Relaxed surfaces of Ni4Al3Si (Im-3m)

Miller indices refer to the conventional cell with roughly a = 5.7 Å. A slab's termination, or an adsorbate's site, needn't be the most stable one. Unless it was free, the lattice is the bulk crystal's, which may come from another functional.

A (110) slab with Cl added as an adsorbate (Al27ClNi36Si9), relaxed in r2SCAN with the first 36 atoms held:
73
Lattice="-6.5539 4.6343 0 -1.6385 -9.2686 0 0 0 24.0136" pbc="T T F"
Al -1.675 -5.767 5.612
Al -4.879 -3.501 5.612
Al -3.313 -1.133 5.612
Al -6.518 1.133 5.612
Al -1.602 1.133 5.612
Al -4.952 3.501 5.612
Ni -4.144 -5.86 5.899
Ni -7.326 -3.408 5.899
Ni -2.41 -3.408 5.899
Ni -5.782 -1.226 5.899
Ni -0.867 -1.226 5.899
Ni -4.049 1.226 5.899
Al -3.277 -4.634 7.735
Al -4.915 0 7.735
Al 0 0 7.735
Ni -2.458 -6.951 7.751
Ni -5.735 -4.634 7.751
Ni -0.819 -4.634 7.751
Si -6.554 -2.317 7.778
Ni -4.096 -2.317 7.751
Si -1.638 -2.317 7.778
Ni -2.458 0 7.751
Ni -5.735 2.317 7.751
Si -3.277 2.317 7.778
Ni -4.096 -5.793 9.753
Al -1.638 -5.793 9.753
Ni -7.373 -3.476 9.753
Al -4.915 -3.476 9.753
Ni -2.458 -3.476 9.753
Ni -5.735 -1.159 9.753
Al -3.277 -1.159 9.753
Ni -0.819 -1.159 9.753
Al -6.554 1.159 9.753
Ni -4.096 1.159 9.753
Al -1.638 1.159 9.753
Al -4.915 3.476 9.753
Si -3.28 -4.637 11.74
Si -4.914 0.004 11.74
Ni -2.467 -6.961 11.787
Ni -5.768 -4.626 11.751
Ni -0.82 -4.637 11.763
Al -6.564 -2.32 11.763
Ni -4.094 -2.315 11.763
Al -1.639 -2.307 11.763
Ni -2.452 0.012 11.787
Si -0.011 0.008 11.771
Ni -5.754 2.346 11.751
Al -3.282 2.32 11.759
Ni -4.063 -5.759 13.717
Ni -2.474 -3.52 13.704
Ni -5.698 -1.128 13.704
Ni -4.117 1.116 13.717
Al -1.612 -5.811 13.801
Ni -7.398 -3.513 13.784
Al -4.92 -3.463 13.762
Al -3.251 -1.177 13.801
Ni -0.792 -1.123 13.784
Al -6.567 1.158 13.762
Al -1.656 1.171 13.837
Al -4.885 3.454 13.768
Ni -5.684 -4.627 15.684
Si -1.637 -2.387 15.702
Si -6.488 -2.295 15.702
Ni -4.082 -2.349 15.718
Ni -7.338 -0.003 15.718
Ni -5.725 2.267 15.684
Si -3.316 2.345 15.668
Ni -2.403 -6.912 15.762
Ni -2.476 -0.065 15.762
Al -3.247 -4.644 15.88
Al -4.896 -0.025 15.88
Al -6.451 4.561 15.903
Cl -0.959 0.678 17.72

A (110) slab with Cl added as an adsorbate (Al27ClNi36Si9), relaxed in r2SCAN with the first 36 atoms held:
73
Lattice="-6.5539 4.6343 0 -1.6385 -9.2686 0 0 0 24.0136" pbc="T T F"
Al -1.675 -5.767 5.612
Al -4.879 -3.501 5.612
Al -3.313 -1.133 5.612
Al -6.518 1.133 5.612
Al -1.602 1.133 5.612
Al -4.952 3.501 5.612
Ni -4.144 -5.86 5.899
Ni -7.326 -3.408 5.899
Ni -2.41 -3.408 5.899
Ni -5.782 -1.226 5.899
Ni -0.867 -1.226 5.899
Ni -4.049 1.226 5.899
Al -3.277 -4.634 7.735
Al -4.915 0 7.735
Al 0 0 7.735
Ni -2.458 -6.951 7.751
Ni -5.735 -4.634 7.751
Ni -0.819 -4.634 7.751
Si -6.554 -2.317 7.778
Ni -4.096 -2.317 7.751
Si -1.638 -2.317 7.778
Ni -2.458 0 7.751
Ni -5.735 2.317 7.751
Si -3.277 2.317 7.778
Ni -4.096 -5.793 9.753
Al -1.638 -5.793 9.753
Ni -7.373 -3.476 9.753
Al -4.915 -3.476 9.753
Ni -2.458 -3.476 9.753
Ni -5.735 -1.159 9.753
Al -3.277 -1.159 9.753
Ni -0.819 -1.159 9.753
Al -6.554 1.159 9.753
Ni -4.096 1.159 9.753
Al -1.638 1.159 9.753
Al -4.915 3.476 9.753
Si -3.277 -4.634 11.736
Si -4.916 -0.001 11.736
Al -3.277 2.317 11.749
Ni -2.457 -6.968 11.773
Ni -5.751 -4.64 11.773
Ni -0.819 -4.634 11.762
Al -6.562 -2.328 11.768
Ni -4.096 -2.317 11.762
Al -1.631 -2.306 11.768
Ni -2.442 0.005 11.773
Si 0 0 11.78
Ni -5.735 2.334 11.773
Ni -4.069 -5.754 13.686
Ni -2.483 -3.512 13.711
Ni -5.709 -1.122 13.711
Ni -4.124 1.12 13.686
Al -1.617 -5.803 13.774
Ni -7.405 -3.52 13.805
Al -4.932 -3.459 13.774
Al -3.261 -1.176 13.774
Ni -0.788 -1.114 13.805
Al -6.575 1.168 13.774
Al -1.666 1.178 13.81
Al -4.888 3.456 13.81
Ni -2.436 -6.914 15.69
Ni -5.706 -4.601 15.69
Ni -0.819 -4.634 15.71
Si -1.663 -2.352 15.713
Si -6.529 -2.282 15.713
Ni -4.096 -2.317 15.71
Ni -2.486 -0.033 15.69
Ni -5.756 2.279 15.69
Si -3.277 2.317 15.715
Al -3.278 -4.636 15.874
Al -4.914 0.002 15.874
Al 0 0 16.065
Cl 0 0 18.22

A (110) slab with Cl added as an adsorbate (Al27ClNi36Si9), relaxed in r2SCAN with the first 36 atoms held:
73
Lattice="-6.5539 4.6343 0 -1.6385 -9.2686 0 0 0 24.0136" pbc="T T F"
Al -3.277 -4.634 5.643
Al -4.915 0 5.643
Al 0 0 5.643
Ni -2.458 -6.951 5.791
Ni -5.735 -4.634 5.791
Ni -0.819 -4.634 5.791
Si -6.554 -2.317 5.787
Ni -4.096 -2.317 5.791
Si -1.638 -2.317 5.787
Ni -2.458 0 5.791
Ni -5.735 2.317 5.791
Si -3.277 2.317 5.787
Al -1.623 -5.804 7.721
Al -4.931 -3.465 7.721
Al -3.261 -1.17 7.721
Al -6.57 1.17 7.721
Al -1.654 1.17 7.721
Al -4.9 3.465 7.721
Ni -4.078 -5.767 7.788
Ni -7.392 -3.502 7.788
Ni -2.476 -3.502 7.788
Ni -5.716 -1.132 7.788
Ni -0.801 -1.132 7.788
Ni -4.115 1.132 7.788
Ni -2.458 -6.951 9.753
Ni -5.735 -4.634 9.753
Si -3.277 -4.634 9.753
Ni -0.819 -4.634 9.753
Al -6.554 -2.317 9.753
Ni -4.096 -2.317 9.753
Al -1.638 -2.317 9.753
Si -4.915 0 9.753
Ni -2.458 0 9.753
Si 0 0 9.753
Ni -5.735 2.317 9.753
Al -3.277 2.317 9.753
Ni -4.08 -5.802 11.734
Ni -2.469 -3.494 11.731
Al -6.552 1.158 11.743
Ni -4.09 1.155 11.743
Al -3.271 -8.112 11.782
Al -6.546 -5.792 11.771
Al -1.634 -5.809 11.778
Ni -7.37 -3.485 11.785
Al -4.92 -3.478 11.764
Ni -5.734 -1.16 11.769
Al -3.268 -1.159 11.762
Ni -0.804 -1.146 11.775
Al -3.279 -4.63 13.747
Si -1.658 -2.341 13.692
Ni -7.359 0.024 13.743
Ni -5.75 2.302 13.746
Si -3.292 2.321 13.719
Ni -2.466 -6.966 13.829
Al -8.186 -4.623 13.823
Ni -5.743 -4.615 13.783
Si -6.565 -2.326 13.775
Ni -4.097 -2.309 13.752
Al -4.905 0.004 13.757
Ni -2.443 -0.011 13.797
Ni -4.139 -5.844 15.579
Ni -2.419 -3.413 15.6
Ni -0.909 -1.313 15.559
Ni -5.765 -1.192 15.604
Ni -4.056 1.206 15.606
Ni -7.297 -3.394 15.704
Al -1.663 -5.705 15.84
Al -4.927 3.455 15.844
Al -4.857 -3.49 15.889
Al -3.334 -1.147 15.912
Al -6.51 1.123 15.926
Al -1.666 1.148 15.971
Cl -1.963 -8.19 17.815
